Relaxed structures from a DFT study of Si(nPr)Cl3 adsorbed on bare RuO2(110)

They can include metastable forms and reference structures, such as a clean host or a free molecule. Learned potentials proposed many of the starting structures, and made any amorphous part.

A slab (C3Cl3H7O72Ru36Si, net moment 10.4 μB), relaxed in r2SCAN+rVV10 with the first 36 atoms held:
122
Lattice="11.253 0 0 -4.1649 10.4539 0 0 0 30" pbc="T T F"
O 0 0 5
O 8.683 1.742 5
O 6.114 3.484 5
O 3.544 5.227 5
O 0.975 6.969 5
O -1.594 8.711 5
O 2.367 0.725 6.229
Ru 4.341 0.871 6.229
Ru 9.967 0.871 6.229
O 6.316 1.017 6.229
O -0.202 2.467 6.229
Ru 1.772 2.613 6.229
Ru 7.398 2.613 6.229
O 3.747 2.759 6.229
O 8.481 4.21 6.229
Ru -0.797 4.356 6.229
Ru 4.829 4.356 6.229
O 1.177 4.501 6.229
O 5.911 5.952 6.229
Ru 2.26 6.098 6.229
Ru 7.886 6.098 6.229
O -1.392 6.244 6.229
O 3.342 7.694 6.229
Ru -0.31 7.84 6.229
Ru 5.316 7.84 6.229
O 7.29 7.986 6.229
O 0.773 9.436 6.229
Ru -2.879 9.582 6.229
Ru 2.747 9.582 6.229
O 4.721 9.728 6.229
O 0 0 7.457
O 8.683 1.742 7.457
O 6.114 3.484 7.457
O 3.544 5.227 7.457
O 0.975 6.969 7.457
O -1.594 8.711 7.457
O 4.341 0.869 8.102
O 1.772 2.611 8.105
O -0.799 4.355 8.109
O 7.884 6.097 8.106
O 5.317 7.837 8.103
O 2.746 9.581 8.099
Ru 3.055 1.742 9.33
Ru 0.489 3.482 9.332
Ru 9.165 5.229 9.336
Ru 6.605 6.964 9.335
Ru 4.03 8.71 9.322
Ru 1.462 10.452 9.323
O 1.974 0.145 9.38
O 6.708 1.595 9.375
Ru 8.682 1.74 9.413
O -0.595 1.886 9.382
O 4.138 3.337 9.376
Ru 6.112 3.482 9.415
O 8.086 3.629 9.382
O 1.57 5.08 9.378
Ru 3.544 5.225 9.414
O 5.519 5.37 9.38
O -1.002 6.823 9.377
Ru 0.974 6.968 9.413
O 2.948 7.114 9.378
O 7.684 8.563 9.376
Ru -1.596 8.71 9.414
O 0.379 8.857 9.378
O 5.113 10.306 9.375
Ru 7.088 10.451 9.412
O 4.343 0.87 10.564
O 1.785 2.609 10.578
O -0.8 4.362 10.557
O 7.88 6.1 10.591
O 5.314 7.84 10.559
O 2.746 9.582 10.568
O 8.668 1.726 11.337
O 6.105 3.475 11.341
O 3.546 5.225 11.339
O 0.976 6.975 11.338
O -1.596 8.71 11.34
O 7.083 10.438 11.336
Ru 4.342 0.865 12.415
Ru 1.768 2.607 12.444
Ru -0.798 4.347 12.416
Ru 5.307 7.839 12.408
Ru 2.742 9.579 12.418
O -0.199 2.47 12.514
O 1.165 4.485 12.543
Ru 7.884 6.094 12.473
O 2.386 0.73 12.601
Ru 9.968 0.868 12.64
O 6.302 0.995 12.631
O 3.74 2.732 12.622
O 8.489 4.216 12.564
O 5.906 5.973 12.594
Ru 2.253 6.09 12.644
O -1.399 6.221 12.57
O 3.347 7.707 12.623
O 7.262 7.976 12.599
O 0.781 9.449 12.625
O 4.705 9.707 12.631
Ru 7.397 2.615 12.651
Ru 4.827 4.353 12.659
Ru -0.319 7.831 12.653
Ru -2.882 9.577 12.655
O 0.009 0.021 13.77
O 8.704 1.764 13.77
O 6.122 3.495 13.774
O 3.529 5.214 13.773
O 0.957 6.94 13.775
O -1.601 8.701 13.772
H -1.219 3.56 14.41
H 1.137 2.072 14.516
H 2.058 3.656 14.737
H -0.232 5.111 14.667
C -0.728 4.244 15.133
Cl 7.878 6.205 15.06
C 1.477 2.86 15.213
H 2.153 2.346 15.899
C 0.272 3.425 15.974
Si 9.1 4.888 16.132
H -0.263 2.598 16.448
Cl 7.925 3.38 16.785
H 0.65 4.063 16.776
Cl -1.495 5.984 17.71

A slab (C3Cl3H7O72Ru36Si, net moment 10.3 μB), relaxed in r2SCAN+rVV10 with the first 36 atoms held:
122
Lattice="11.253 0 0 -4.1649 10.4539 0 0 0 30" pbc="T T F"
O 0 0 5
O 8.683 1.742 5
O 6.114 3.484 5
O 3.544 5.227 5
O 0.975 6.969 5
O -1.594 8.711 5
O 2.367 0.725 6.229
Ru 4.341 0.871 6.229
Ru 9.967 0.871 6.229
O 6.316 1.017 6.229
O -0.202 2.467 6.229
Ru 1.772 2.613 6.229
Ru 7.398 2.613 6.229
O 3.747 2.759 6.229
O 8.481 4.21 6.229
Ru -0.797 4.356 6.229
Ru 4.829 4.356 6.229
O 1.177 4.501 6.229
O 5.911 5.952 6.229
Ru 2.26 6.098 6.229
Ru 7.886 6.098 6.229
O -1.392 6.244 6.229
O 3.342 7.694 6.229
Ru -0.31 7.84 6.229
Ru 5.316 7.84 6.229
O 7.29 7.986 6.229
O 0.773 9.436 6.229
Ru -2.879 9.582 6.229
Ru 2.747 9.582 6.229
O 4.721 9.728 6.229
O 0 0 7.457
O 8.683 1.742 7.457
O 6.114 3.484 7.457
O 3.544 5.227 7.457
O 0.975 6.969 7.457
O -1.594 8.711 7.457
O 4.341 0.87 8.099
O 1.773 2.612 8.099
O -0.8 4.357 8.102
O 7.882 6.101 8.109
O 5.319 7.838 8.11
O 2.75 9.58 8.103
Ru 5.627 -0.001 9.32
Ru 3.057 1.741 9.325
Ru 0.487 3.484 9.319
Ru 9.164 5.231 9.331
Ru 6.601 6.97 9.347
Ru 4.038 8.707 9.333
Ru -0.001 0.001 9.413
O 1.974 0.145 9.381
O 6.708 1.595 9.375
Ru 8.683 1.742 9.413
O -0.596 1.889 9.375
O 4.139 3.337 9.379
Ru 6.113 3.483 9.415
O 8.087 3.631 9.379
O 1.57 5.08 9.375
Ru 3.544 5.226 9.416
O 5.519 5.372 9.385
O -1 6.823 9.377
Ru 0.975 6.968 9.414
O 2.95 7.114 9.379
O 7.684 8.566 9.384
Ru -1.593 8.71 9.414
O 0.381 8.856 9.376
O 5.114 10.307 9.377
O 4.341 0.87 10.564
O 1.772 2.612 10.564
O -0.796 4.355 10.553
O 7.89 6.1 10.587
O 5.315 7.843 10.59
O 2.745 9.582 10.557
O 11.246 0.007 11.337
O 8.681 1.74 11.338
O 6.113 3.476 11.34
O 3.536 5.224 11.341
O 0.976 6.967 11.34
O -1.586 8.707 11.338
Ru 4.34 0.87 12.415
Ru 1.774 2.611 12.414
Ru -0.79 4.348 12.402
Ru 2.739 9.585 12.405
Ru 7.887 6.093 12.465
Ru 5.315 7.839 12.468
O 2.378 0.739 12.61
O 6.301 0.998 12.62
O -0.19 2.482 12.619
O 3.734 2.739 12.621
O 8.508 4.212 12.582
Ru 4.832 4.36 12.65
O 1.167 4.48 12.62
O 5.92 5.963 12.565
O -1.389 6.213 12.589
O 3.338 7.719 12.593
O 7.283 7.972 12.58
O 0.781 9.453 12.624
Ru -2.883 9.577 12.625
O 4.693 9.72 12.593
Ru 9.956 0.87 12.659
Ru 7.402 2.613 12.658
Ru 2.259 6.1 12.662
Ru -0.307 7.828 12.659
O 8.681 1.742 13.785
O 6.119 3.485 13.769
O 3.545 5.232 13.772
O 0.974 6.965 13.788
O -1.599 8.695 13.761
O 7.077 10.452 13.762
Cl 7.918 5.889 15.046
Cl 5.168 7.815 15.08
H -3.271 9.43 15.48
H -0.962 10.26 15.948
Si 6.923 7.376 16.107
H -1.393 7.842 16.199
C -3.29 8.853 16.408
C -1.865 8.545 16.888
C -1.027 9.816 16.945
H 7.421 9.465 17.14
H -0.013 9.602 17.287
H 2.699 0.1 17.619
Cl 6.333 6.469 17.825
H -1.896 8.066 17.872

A slab (C3Cl3H7O72Ru36Si, net moment 10.3 μB), relaxed in r2SCAN+rVV10 with the first 36 atoms held:
122
Lattice="11.253 0 0 -4.1649 10.4539 0 0 0 30" pbc="T T F"
O 0 0 5
O 8.683 1.742 5
O 6.114 3.484 5
O 3.544 5.227 5
O 0.975 6.969 5
O -1.594 8.711 5
O 2.367 0.725 6.229
Ru 4.341 0.871 6.229
Ru 9.967 0.871 6.229
O 6.316 1.017 6.229
O -0.202 2.467 6.229
Ru 1.772 2.613 6.229
Ru 7.398 2.613 6.229
O 3.747 2.759 6.229
O 8.481 4.21 6.229
Ru -0.797 4.356 6.229
Ru 4.829 4.356 6.229
O 1.177 4.501 6.229
O 5.911 5.952 6.229
Ru 2.26 6.098 6.229
Ru 7.886 6.098 6.229
O -1.392 6.244 6.229
O 3.342 7.694 6.229
Ru -0.31 7.84 6.229
Ru 5.316 7.84 6.229
O 7.29 7.986 6.229
O 0.773 9.436 6.229
Ru -2.879 9.582 6.229
Ru 2.747 9.582 6.229
O 4.721 9.728 6.229
O 0 0 7.457
O 8.683 1.742 7.457
O 6.114 3.484 7.457
O 3.544 5.227 7.457
O 0.975 6.969 7.457
O -1.594 8.711 7.457
O 4.342 0.87 8.099
O 1.77 2.616 8.102
O -0.8 4.359 8.109
O 7.89 6.096 8.109
O 5.319 7.839 8.102
O 2.747 9.583 8.099
Ru 5.627 0 9.324
Ru 3.058 1.743 9.319
Ru 0.481 3.49 9.332
Ru -2.081 5.228 9.346
Ru 6.609 6.965 9.332
Ru 4.032 8.712 9.319
Ru 0 0.001 9.413
O 1.975 0.147 9.375
O 6.71 1.596 9.38
Ru 8.684 1.742 9.416
O -0.595 1.889 9.379
O 4.14 3.339 9.376
Ru 6.114 3.485 9.415
O 8.089 3.631 9.385
O 1.571 5.082 9.377
Ru 3.545 5.227 9.413
O 5.52 5.373 9.378
O -0.998 6.825 9.385
Ru 0.977 6.969 9.414
O 2.951 7.115 9.375
O 7.684 8.566 9.377
Ru -1.595 8.713 9.415
O 0.38 8.858 9.381
O 5.114 10.308 9.375
O 4.343 0.872 10.563
O 1.774 2.614 10.555
O -0.793 4.357 10.588
O 7.887 6.103 10.587
O 5.317 7.842 10.555
O 2.748 9.583 10.563
O 0 0.001 11.34
O 8.686 1.735 11.341
O 6.108 3.483 11.34
O 3.545 5.227 11.339
O 0.986 6.967 11.339
O -1.6 8.721 11.339
Ru 4.345 0.871 12.414
Ru 1.78 2.61 12.403
Ru 5.31 7.846 12.403
Ru 2.747 9.585 12.414
Ru -0.795 4.356 12.466
Ru 7.885 6.099 12.465
O 2.381 0.743 12.621
O 6.305 1 12.62
O -0.175 2.475 12.59
Ru 7.404 2.62 12.649
O 3.737 2.741 12.619
O 8.491 4.223 12.563
O 1.182 4.474 12.591
O 5.907 5.98 12.585
O -1.4 6.234 12.578
O 3.353 7.714 12.622
Ru -0.31 7.837 12.627
O 7.264 7.98 12.59
O 0.785 9.453 12.609
O 4.708 9.713 12.62
Ru 9.973 0.874 12.661
Ru 4.829 4.361 12.659
Ru 2.264 6.089 12.662
Ru -2.89 9.585 12.659
O 0.001 0.002 13.788
O 8.691 1.748 13.771
O 6.115 3.492 13.769
O 3.547 5.226 13.787
O 0.975 6.957 13.765
O -1.604 8.712 13.763
Cl 7.707 6.05 15.046
Cl -0.753 4.211 15.065
H -0.656 7.692 15.492
Si -1.795 5.68 16.11
H -2.597 9.201 16.227
C -0.754 7.155 16.439
H 0.24 6.759 16.676
H 7.839 8.015 17.243
C -2.602 8.746 17.22
C -1.257 8.103 17.537
H -0.501 8.883 17.657
Cl 8.838 4.776 17.821
H -2.843 9.519 17.95
H -1.308 7.575 18.493

A slab (C3Cl3H7O72Ru36Si, net moment 9.5 μB), relaxed in r2SCAN+rVV10 with the first 36 atoms held:
122
Lattice="11.253 0 0 -4.1649 10.4539 0 0 0 30" pbc="T T F"
O 0 0 5
O 8.683 1.742 5
O 6.114 3.484 5
O 3.544 5.227 5
O 0.975 6.969 5
O -1.594 8.711 5
O 2.367 0.725 6.229
Ru 4.341 0.871 6.229
Ru 9.967 0.871 6.229
O 6.316 1.017 6.229
O -0.202 2.467 6.229
Ru 1.772 2.613 6.229
Ru 7.398 2.613 6.229
O 3.747 2.759 6.229
O 8.481 4.21 6.229
Ru -0.797 4.356 6.229
Ru 4.829 4.356 6.229
O 1.177 4.501 6.229
O 5.911 5.952 6.229
Ru 2.26 6.098 6.229
Ru 7.886 6.098 6.229
O -1.392 6.244 6.229
O 3.342 7.694 6.229
Ru -0.31 7.84 6.229
Ru 5.316 7.84 6.229
O 7.29 7.986 6.229
O 0.773 9.436 6.229
Ru -2.879 9.582 6.229
Ru 2.747 9.582 6.229
O 4.721 9.728 6.229
O 0 0 7.457
O 8.683 1.742 7.457
O 6.114 3.484 7.457
O 3.544 5.227 7.457
O 0.975 6.969 7.457
O -1.594 8.711 7.457
O 4.339 0.871 8.106
O 1.777 2.61 8.107
O -0.794 4.36 8.105
O 7.894 6.102 8.104
O 5.323 7.845 8.101
O 2.739 9.589 8.103
Ru 5.608 0.012 9.346
Ru 3.072 1.731 9.348
Ru 0.49 3.485 9.324
Ru -2.082 5.233 9.339
Ru 6.612 6.967 9.33
Ru 4.03 8.716 9.312
Ru 0.002 0.004 9.411
O 1.977 0.147 9.388
O 6.705 1.599 9.377
Ru 8.682 1.748 9.411
O -0.597 1.891 9.375
O 4.144 3.335 9.375
Ru 6.117 3.487 9.409
O 8.09 3.636 9.368
O 1.575 5.081 9.377
Ru 3.551 5.226 9.403
O 5.525 5.375 9.364
O -0.997 6.824 9.391
Ru 0.978 6.971 9.403
O 2.954 7.115 9.366
O 7.684 8.568 9.39
Ru -1.595 8.713 9.431
O 0.379 8.86 9.386
O 5.113 10.313 9.381
O 5.312 7.844 10.545
O 4.341 0.874 10.626
O 1.773 2.611 10.563
O -0.796 4.349 10.571
O 7.886 6.089 10.583
O 2.744 9.585 10.554
O 8.676 1.771 11.334
O 6.124 3.5 11.332
O 3.567 5.218 11.323
O 1.014 6.966 11.331
O -0.01 0.039 11.351
O -1.594 8.721 11.352
Ru 1.78 2.613 12.41
Ru -0.786 4.374 12.431
Ru 5.31 7.865 12.392
Ru 2.741 9.598 12.399
Ru 7.883 6.126 12.47
O -1.381 6.251 12.528
O 7.267 8.015 12.509
O 2.348 0.734 12.594
Ru 4.339 0.871 12.59
O 6.318 1.007 12.588
O -0.185 2.505 12.641
O 3.731 2.756 12.599
O 8.506 4.252 12.62
O 1.189 4.483 12.602
O 5.914 5.998 12.574
O 3.364 7.725 12.61
Ru -0.256 7.815 12.565
O 0.786 9.428 12.57
Ru -2.925 9.617 12.589
O 4.695 9.735 12.605
Ru 9.943 0.908 12.684
Ru 7.402 2.634 12.663
Ru 4.841 4.362 12.655
Ru 2.307 6.083 12.659
O 1.053 6.946 13.73
O 11.184 0.025 13.758
O 8.67 1.778 13.807
O 6.129 3.519 13.781
O 3.579 5.233 13.797
O -1.652 8.573 13.932
H -0.558 5.266 14.618
Cl 4.332 0.826 14.882
Cl 7.74 6.375 14.974
Si -1.97 7.831 15.336
C -0.508 5.35 15.72
H 1.654 5.203 15.752
H 0.821 3.651 15.928
H 0.328 7.348 15.892
H -1.371 4.803 16.103
C -0.613 6.835 16.113
C 0.787 4.711 16.195
Cl -2.827 9.148 16.615
H -0.766 6.907 17.195
H 0.875 4.78 17.281

A slab (C3Cl3H7O72Ru36Si, net moment 9.5 μB), relaxed in r2SCAN+rVV10 with the first 36 atoms held:
122
Lattice="11.253 0 0 -4.1649 10.4539 0 0 0 30" pbc="T T F"
O 0 0 5
O 8.683 1.742 5
O 6.114 3.484 5
O 3.544 5.227 5
O 0.975 6.969 5
O -1.594 8.711 5
O 2.367 0.725 6.229
Ru 4.341 0.871 6.229
Ru 9.967 0.871 6.229
O 6.316 1.017 6.229
O -0.202 2.467 6.229
Ru 1.772 2.613 6.229
Ru 7.398 2.613 6.229
O 3.747 2.759 6.229
O 8.481 4.21 6.229
Ru -0.797 4.356 6.229
Ru 4.829 4.356 6.229
O 1.177 4.501 6.229
O 5.911 5.952 6.229
Ru 2.26 6.098 6.229
Ru 7.886 6.098 6.229
O -1.392 6.244 6.229
O 3.342 7.694 6.229
Ru -0.31 7.84 6.229
Ru 5.316 7.84 6.229
O 7.29 7.986 6.229
O 0.773 9.436 6.229
Ru -2.879 9.582 6.229
Ru 2.747 9.582 6.229
O 4.721 9.728 6.229
O 0 0 7.457
O 8.683 1.742 7.457
O 6.114 3.484 7.457
O 3.544 5.227 7.457
O 0.975 6.969 7.457
O -1.594 8.711 7.457
O 4.34 0.869 8.106
O 1.779 2.609 8.104
O -0.796 4.363 8.103
O 7.891 6.105 8.105
O 5.323 7.844 8.103
O 2.74 9.586 8.104
Ru 5.609 0.01 9.345
Ru 3.073 1.73 9.345
Ru 0.491 3.485 9.316
Ru -2.087 5.237 9.337
Ru 6.612 6.968 9.337
Ru 4.031 8.714 9.315
Ru 0 0.004 9.406
O 1.977 0.146 9.387
O 6.704 1.599 9.375
Ru 8.68 1.748 9.406
O -0.598 1.892 9.369
O 4.144 3.335 9.376
Ru 6.116 3.488 9.409
O 8.089 3.637 9.367
O 1.575 5.081 9.379
Ru 3.551 5.226 9.409
O 5.525 5.376 9.367
O -0.998 6.825 9.392
Ru 0.978 6.971 9.409
O 2.954 7.114 9.372
O 7.684 8.568 9.391
Ru -1.594 8.713 9.432
O 0.38 8.859 9.388
O 5.112 10.313 9.376
O 4.34 0.87 10.622
O 1.773 2.61 10.557
O -0.795 4.354 10.555
O 7.881 6.094 10.596
O 5.316 7.842 10.556
O 2.745 9.582 10.555
O 11.234 0.033 11.339
O 8.672 1.765 11.327
O 6.126 3.502 11.332
O 3.571 5.223 11.33
O 1.011 6.965 11.344
O -1.592 8.716 11.354
Ru 1.785 2.611 12.403
Ru -0.78 4.36 12.405
Ru 5.315 7.854 12.406
Ru 2.742 9.59 12.401
Ru 7.903 6.116 12.488
O -1.363 6.236 12.536
O 7.274 8.007 12.55
O 2.353 0.734 12.588
Ru 4.345 0.869 12.585
O 6.322 1.002 12.576
O -0.186 2.497 12.621
O 3.735 2.755 12.589
O 8.517 4.238 12.604
O 1.187 4.476 12.607
O 5.93 5.994 12.613
O 3.364 7.718 12.623
Ru -0.258 7.812 12.583
O 0.789 9.423 12.578
Ru -2.926 9.622 12.574
O 4.696 9.726 12.607
Ru 9.934 0.905 12.671
Ru 7.4 2.628 12.657
Ru 4.844 4.362 12.661
Ru 2.301 6.08 12.677
O 11.181 0.039 13.746
O 1.031 6.917 13.748
O 8.67 1.77 13.802
O 6.136 3.511 13.78
O 3.578 5.222 13.803
O -1.655 8.634 13.922
Cl 4.378 0.854 14.876
Cl 8.065 6.226 15.007
Si -2.135 8.083 15.368
H 1.638 0.564 15.643
H 6.991 9.148 15.659
C -3.352 9.123 16.27
H 10.568 1.008 16.429
Cl -0.536 7.548 16.488
C 1.274 0.102 16.564
C 0.142 0.942 17.14
H 7.646 8.594 17.196
H 2.125 0.082 17.25
H 0.48 1.956 17.361
H 11.01 0.507 18.065

A slab (C3Cl3H7O72Ru36Si, net moment 5.5 μB), relaxed in rev-vdW-DF2 with the first 36 atoms held:
122
Lattice="11.316 0 0 -4.1882 10.5124 0 0 0 30.168" pbc="T T F"
O 0 0 5.028
O 8.732 1.752 5.028
O 6.148 3.503 5.028
O 3.564 5.256 5.028
O 0.981 7.008 5.028
O -1.603 8.76 5.028
O 2.38 0.729 6.264
Ru 4.365 0.876 6.264
Ru 10.023 0.876 6.264
O 6.351 1.023 6.264
O -0.203 2.481 6.264
Ru 1.782 2.628 6.264
Ru 7.439 2.628 6.264
O 3.768 2.775 6.264
O 8.528 4.234 6.264
Ru -0.802 4.38 6.264
Ru 4.856 4.38 6.264
O 1.184 4.526 6.264
O 5.944 5.985 6.264
Ru 2.273 6.132 6.264
Ru 7.93 6.132 6.264
O -1.4 6.279 6.264
O 3.361 7.737 6.264
Ru -0.312 7.884 6.264
Ru 5.346 7.884 6.264
O 7.331 8.031 6.264
O 0.777 9.489 6.264
Ru -2.895 9.636 6.264
Ru 2.762 9.636 6.264
O 4.747 9.783 6.264
O 0 0 7.499
O 8.732 1.752 7.499
O 6.148 3.503 7.499
O 3.564 5.256 7.499
O 0.981 7.008 7.499
O -1.603 8.76 7.499
O 4.366 0.874 8.158
O 1.783 2.626 8.161
O -0.804 4.38 8.163
O 7.928 6.132 8.162
O 5.347 7.882 8.16
O 2.761 9.635 8.156
O 1.98 0.138 9.43
O 6.751 1.612 9.426
Ru 3.074 1.752 9.376
O -0.603 1.89 9.431
O 4.167 3.364 9.426
Ru 0.493 3.502 9.375
O 8.127 3.643 9.431
O 1.584 5.116 9.427
Ru 9.216 5.26 9.38
O 5.545 5.394 9.431
O -1.002 6.869 9.427
Ru 6.642 7.005 9.38
O 2.96 7.146 9.43
O 7.732 8.619 9.426
Ru 4.052 8.76 9.371
O 0.375 8.899 9.43
O 5.147 10.372 9.425
Ru 1.471 10.511 9.372
Ru 8.731 1.751 9.454
Ru 6.147 3.503 9.456
Ru 3.564 5.255 9.455
Ru 0.979 7.008 9.454
Ru -1.605 8.76 9.456
Ru -4.188 10.51 9.454
O 4.369 0.875 10.598
O 1.796 2.624 10.61
O -0.804 4.387 10.59
O 7.924 6.134 10.623
O 5.344 7.884 10.594
O 2.762 9.636 10.602
O 8.718 1.74 11.385
O 6.138 3.497 11.389
O 3.568 5.25 11.388
O 0.977 7.011 11.386
O -1.609 8.756 11.389
O 7.126 10.497 11.385
Ru 4.364 0.869 12.474
O -0.2 2.486 12.542
Ru 1.773 2.622 12.501
Ru -0.803 4.369 12.471
Ru 7.928 6.126 12.531
Ru 5.338 7.88 12.467
Ru 2.757 9.63 12.478
O 2.399 0.74 12.615
O 6.333 0.996 12.638
O 3.753 2.742 12.637
O 8.538 4.243 12.589
O 1.168 4.507 12.571
O 5.945 6.009 12.614
O -1.41 6.25 12.597
O 3.368 7.751 12.625
O 7.3 8.014 12.621
O 0.786 9.505 12.628
O 4.73 9.757 12.635
Ru 10.022 0.872 12.682
Ru 7.441 2.624 12.69
Ru 4.851 4.377 12.696
Ru 2.262 6.124 12.684
Ru -0.316 7.87 12.691
Ru -2.903 9.633 12.693
O 0.013 0.029 13.801
O 8.756 1.778 13.804
O 6.156 3.512 13.786
O 3.549 5.244 13.797
O 0.963 6.978 13.814
O -1.607 8.754 13.781
H -1.218 3.632 14.436
H 1.201 2.156 14.525
H -0.199 5.17 14.759
H 2.091 3.755 14.861
Cl 7.927 6.257 15.101
C -0.718 4.29 15.194
C 1.503 2.924 15.281
H 2.165 2.373 15.966
C 0.254 3.422 16.023
Si 9.163 4.941 16.195
H -0.296 2.555 16.424
Cl 7.979 3.431 16.873
H 0.595 4.014 16.888
Cl -1.493 6.067 17.768

A slab (C3Cl3H7O72Ru36Si, net moment 7.8 μB), relaxed in vdW-DF2 with the first 36 atoms held:
122
Lattice="11.6063 0 0 -4.2956 10.7821 0 0 0 30.942" pbc="T T F"
O 0 0 5.157
O 8.956 1.797 5.157
O 6.306 3.593 5.157
O 3.655 5.391 5.157
O 1.006 7.188 5.157
O -1.644 8.985 5.157
O 2.441 0.748 6.425
Ru 4.477 0.898 6.425
Ru 10.28 0.898 6.425
O 6.514 1.049 6.425
O -0.208 2.545 6.425
Ru 1.828 2.695 6.425
Ru 7.63 2.695 6.425
O 3.865 2.846 6.425
O 8.747 4.342 6.425
Ru -0.822 4.493 6.425
Ru 4.981 4.493 6.425
O 1.214 4.642 6.425
O 6.097 6.139 6.425
Ru 2.331 6.29 6.425
Ru 8.134 6.29 6.425
O -1.436 6.44 6.425
O 3.447 7.936 6.425
Ru -0.32 8.086 6.425
Ru 5.483 8.086 6.425
O 7.519 8.237 6.425
O 0.797 9.732 6.425
Ru -2.969 9.883 6.425
Ru 2.833 9.883 6.425
O 4.869 10.034 6.425
O 0 0 7.691
O 8.956 1.797 7.691
O 6.306 3.593 7.691
O 3.655 5.391 7.691
O 1.006 7.188 7.691
O -1.644 8.985 7.691
O 4.478 0.897 8.368
O 1.829 2.694 8.369
O -0.825 4.494 8.371
O 8.132 6.29 8.373
O 5.485 8.085 8.37
O 2.833 9.883 8.367
Ru 5.804 -0.001 9.619
Ru 3.154 1.796 9.62
Ru 0.504 3.593 9.616
Ru 9.452 5.395 9.626
Ru 6.813 7.185 9.628
Ru 4.157 8.985 9.617
Ru 0 -0.001 9.699
O 2.034 0.145 9.672
O 6.923 1.651 9.672
Ru 8.956 1.796 9.699
O -0.616 1.942 9.671
O 4.273 3.448 9.671
Ru 6.305 3.594 9.7
O 8.338 3.74 9.674
O 1.622 5.244 9.671
Ru 3.656 5.391 9.7
O 5.689 5.536 9.674
O -1.029 7.043 9.673
Ru 1.005 7.188 9.7
O 3.038 7.334 9.672
O 7.929 8.838 9.673
Ru -1.645 8.985 9.7
O 0.388 9.131 9.673
O 5.277 10.636 9.67
O 4.48 0.898 10.884
O 1.836 2.693 10.887
O -0.823 4.495 10.871
O 8.13 6.292 10.91
O 5.482 8.087 10.88
O 2.833 9.884 10.887
O 8.951 1.789 11.677
O 6.301 3.591 11.679
O 3.656 5.391 11.679
O 1.008 7.191 11.679
O -1.646 8.986 11.679
O 7.309 10.777 11.677
Ru 4.478 0.898 12.803
Ru 1.827 2.694 12.811
Ru -0.821 4.49 12.787
Ru 5.48 8.087 12.795
Ru 2.831 9.883 12.806
O -0.196 2.562 12.919
O 8.765 4.356 12.94
O 1.198 4.621 12.937
Ru 8.135 6.288 12.856
O -1.441 6.414 12.942
O 2.461 0.768 12.965
Ru 10.282 0.899 13.03
O 6.498 1.025 12.976
Ru 7.633 2.696 13.025
O 3.851 2.82 12.975
Ru 4.98 4.496 13.033
O 6.1 6.169 12.958
Ru 2.328 6.287 13.032
O 3.462 7.959 12.974
Ru -0.322 8.081 13.027
O 7.492 8.224 12.961
O 0.811 9.755 12.973
Ru -2.974 9.884 13.03
O 4.852 10.009 12.979
O 6.312 3.602 14.145
O -1.647 8.982 14.144
O 0.005 0.02 14.16
O 8.972 1.811 14.161
O 3.644 5.386 14.161
O 0.998 7.172 14.166
H -1.154 3.915 15.003
H 1.219 2.523 15.166
H -0.254 5.39 15.54
Cl 8.127 6.448 15.586
H 2.011 4.044 15.704
C -0.794 4.495 15.872
C 1.439 3.174 16.029
H 2.064 2.583 16.701
C 0.123 3.578 16.732
Si 9.247 5.056 16.754
H -0.429 2.678 17.015
Cl 8.009 3.476 17.201
H 0.378 4.105 17.657
Cl -1.899 6.095 18.482
